Relaxed structures: KInS2

Films of KInS2 were cut with (100) or (101) faces. Each has the bulk's composition, and bare surfaces. The in-plane lattice was held at the bulk's, and all atoms relaxed.

KInS2 (I4/mcm), relaxed in HSE06:
{"group": "I4/mcm", "cell": {"a": 7.875, "c": 6.729}, "sites": [["In", "4b", 0, 0.5, 0.25], ["K", "4a", 0, 0, 0.25], ["S", "8h", 0.165, 0.335, 0.5]]}

KInS2 (I4/mcm), relaxed in PBEsol:
{"group": "I4/mcm", "cell": {"a": 7.705, "c": 6.671}, "sites": [["In", "4b", 0, 0.5, 0.25], ["K", "4a", 0, 0, 0.25], ["S", "8h", 0.1701, 0.3299, 0.5]]}

KInS2 (I4/mcm), relaxed in r2SCAN+SOC:
{"group": "I4/mcm", "cell": {"a": 7.812, "c": 6.717}, "sites": [["In", "4b", 0, 0.5, 0.25], ["K", "4a", 0, 0, 0.25], ["S", "8h", 0.1674, 0.3326, 0.5]]}

The (100) surface of KInS2 (I4/mcm), 15.4 Å film, relaxed in HSE06:
32
Lattice="7.8763 0 0 0 6.7291 0 0 0 27.1778" pbc="T T F"
S 6.45 0 6.389
S 1.426 3.365 6.389
In 0 1.682 7.514
In 0 5.047 7.514
K 3.938 1.682 7.845
K 3.938 5.047 7.845
S 1.324 0 8.828
S 6.553 3.365 8.828
S 5.221 0 10.387
S 2.656 3.365 10.387
K 0 1.682 11.51
K 0 5.047 11.51
In 3.938 1.682 11.708
In 3.938 5.047 11.708
S 2.609 0 12.968
S 5.267 3.365 12.968
S 6.548 0 14.21
S 1.329 3.365 14.21
In 0 1.682 15.47
In 0 5.047 15.47
K 3.938 1.682 15.668
K 3.938 5.047 15.668
S 1.282 0 16.791
S 6.594 3.365 16.791
S 5.262 0 18.349
S 2.615 3.365 18.349
K 0 1.682 19.332
K 0 5.047 19.332
In 3.938 1.682 19.664
In 3.938 5.047 19.664
S 2.512 0 20.789
S 5.364 3.365 20.789

The (100) surface of KInS2 (I4/mcm), 15.4 Å film, relaxed in PBEsol:
32
Lattice="7.7052 0 0 0 6.6712 0 0 0 27.1778" pbc="T T F"
S 6.299 0 6.519
S 1.407 3.336 6.519
In 0 1.668 7.687
In 0 5.003 7.687
K 3.853 1.668 7.937
K 3.853 5.003 7.937
S 1.335 0 9.006
S 6.37 3.336 9.006
S 5.145 0 10.405
S 2.56 3.336 10.405
K 0 1.668 11.581
K 0 5.003 11.581
In 3.853 1.668 11.736
In 3.853 5.003 11.736
S 2.516 0 13.014
S 5.189 3.336 13.014
S 6.369 0 14.164
S 1.336 3.336 14.164
In 0 1.668 15.442
In 0 5.003 15.442
K 3.853 1.668 15.596
K 3.853 5.003 15.596
S 1.293 0 16.773
S 6.412 3.336 16.773
S 5.188 0 18.172
S 2.517 3.336 18.172
K 0 1.668 19.241
K 0 5.003 19.241
In 3.853 1.668 19.491
In 3.853 5.003 19.491
S 2.446 0 20.659
S 5.259 3.336 20.659

The (100) surface of KInS2 (I4/mcm), 15.4 Å film, relaxed in r2SCAN:
32
Lattice="7.8123 0 0 0 6.7183 0 0 0 27.1778" pbc="T T F"
S 6.394 0 6.44
S 1.418 3.359 6.44
In 0 1.68 7.592
In 0 5.039 7.592
K 3.906 1.68 7.867
K 3.906 5.039 7.867
S 1.333 0 8.911
S 6.479 3.359 8.911
S 5.199 0 10.383
S 2.614 3.359 10.383
K 0 1.68 11.548
K 0 5.039 11.548
In 3.906 1.68 11.71
In 3.906 5.039 11.71
S 2.572 0 12.984
S 5.241 3.359 12.984
S 6.478 0 14.194
S 1.334 3.359 14.194
In 0 1.68 15.468
In 0 5.039 15.468
K 3.906 1.68 15.63
K 3.906 5.039 15.63
S 1.292 0 16.795
S 6.52 3.359 16.795
S 5.24 0 18.267
S 2.573 3.359 18.267
K 0 1.68 19.31
K 0 5.039 19.31
In 3.906 1.68 19.585
In 3.906 5.039 19.585
S 2.488 0 20.738
S 5.324 3.359 20.738

The (100) surface of KInS2 (I4/mcm), 15.4 Å film, relaxed in r2SCAN+SOC:
32
Lattice="7.8121 0 0 0 6.7171 0 0 0 27.1778" pbc="T T F"
S 6.395 0 6.441
S 1.417 3.359 6.441
In 0 1.679 7.593
In 0 5.038 7.593
K 3.906 1.679 7.867
K 3.906 5.038 7.867
S 1.333 0 8.911
S 6.479 3.359 8.911
S 5.198 0 10.384
S 2.614 3.359 10.384
K 0 1.679 11.548
K 0 5.038 11.548
In 3.906 1.679 11.71
In 3.906 5.038 11.71
S 2.572 0 12.984
S 5.24 3.359 12.984
S 6.478 0 14.194
S 1.334 3.359 14.194
In 0 1.679 15.468
In 0 5.038 15.468
K 3.906 1.679 15.63
K 3.906 5.038 15.63
S 1.292 0 16.794
S 6.52 3.359 16.794
S 5.239 0 18.267
S 2.573 3.359 18.267
K 0 1.679 19.31
K 0 5.038 19.31
In 3.906 1.679 19.585
In 3.906 5.038 19.585
S 2.489 0 20.737
S 5.323 3.359 20.737

The (101) surface of KInS2 (I4/mcm), 12.6 Å film, relaxed in HSE06:
20
Lattice="6.5066 0.0179 0 -1.7568 6.265 0 0 0 23.8929" pbc="T T F"
K -1.21 5.215 6.334
S 0.493 2.305 6.681
S 4.088 0.058 7.307
In 2.597 1.954 7.692
S 4.151 3.49 8.849
In 5.477 1.357 8.961
K 0.925 4.561 9.507
S 1.273 1.148 9.888
S 4.64 0.344 11.282
K 2.937 3.273 11.946
In -1.321 6.23 11.946
S -0.346 4.113 12.611
S 1.346 1.093 14.005
K 4.724 1.688 14.386
In 0.401 5.195 14.932
S 2.814 4.501 15.044
In 1.761 2.586 16.201
S -0.471 3.504 16.586
S 2.671 0.658 17.212
K 4.179 6.078 17.559

The (101) surface of KInS2 (I4/mcm), 12.6 Å film, relaxed in PBEsol:
20
Lattice="6.3884 0.0001 0 -1.7417 6.1463 0 0 0 23.8929" pbc="T T F"
K -1.165 5.158 6.393
S 0.413 2.282 6.724
S 3.984 0.018 7.303
In 2.538 1.948 7.705
S 4.063 3.487 8.894
In 5.361 1.319 8.979
K 0.869 4.455 9.529
S 1.273 1.132 9.912
S 4.491 0.313 11.282
K 2.861 3.182 11.946
In -1.335 6.083 11.946
S -0.345 3.968 12.611
S 1.321 1.096 13.981
K 4.628 1.613 14.364
In 0.386 5.08 14.914
S 2.826 4.422 14.999
In 1.762 2.535 16.188
S -0.49 3.401 16.59
S 2.662 0.582 17.169
K 4.118 5.994 17.499

The (101) surface of KInS2 (I4/mcm), 12.6 Å film, relaxed in r2SCAN:
20
Lattice="6.4653 0.0091 0 -1.754 6.2228 0 0 0 23.8929" pbc="T T F"
K -1.172 5.215 6.358
S 0.463 2.325 6.693
S 4.04 0.049 7.291
In 2.573 1.969 7.696
S 4.121 3.498 8.885
In 5.429 1.338 8.969
K 0.897 4.507 9.516
S 1.271 1.132 9.895
S 4.569 0.319 11.286
K 2.895 3.221 11.946
In -1.341 6.161 11.946
S -0.354 4.04 12.607
S 1.327 1.089 13.998
K 4.677 1.649 14.377
In 0.392 5.146 14.924
S 2.827 4.476 15.008
In 1.778 2.57 16.196
S -0.469 3.458 16.601
S 2.696 0.637 17.199
K 4.168 6.075 17.535

The (101) surface of KInS2 (I4/mcm), 12.6 Å film, relaxed in r2SCAN+SOC:
20
Lattice="6.4649 0.0093 0 -1.7537 6.2224 0 0 0 23.8929" pbc="T T F"
K -1.169 5.215 6.363
S 0.464 2.326 6.694
S 4.039 0.049 7.294
In 2.574 1.97 7.695
S 4.123 3.497 8.884
In 5.428 1.338 8.971
K 0.898 4.506 9.519
S 1.27 1.129 9.896
S 4.569 0.318 11.288
K 2.893 3.219 11.946
In -1.341 6.16 11.946
S -0.355 4.04 12.605
S 1.325 1.088 13.997
K 4.675 1.65 14.374
In 0.392 5.145 14.922
S 2.826 4.478 15.009
In 1.779 2.571 16.198
S -0.469 3.457 16.599
S 2.697 0.638 17.199
K 4.168 6.077 17.53
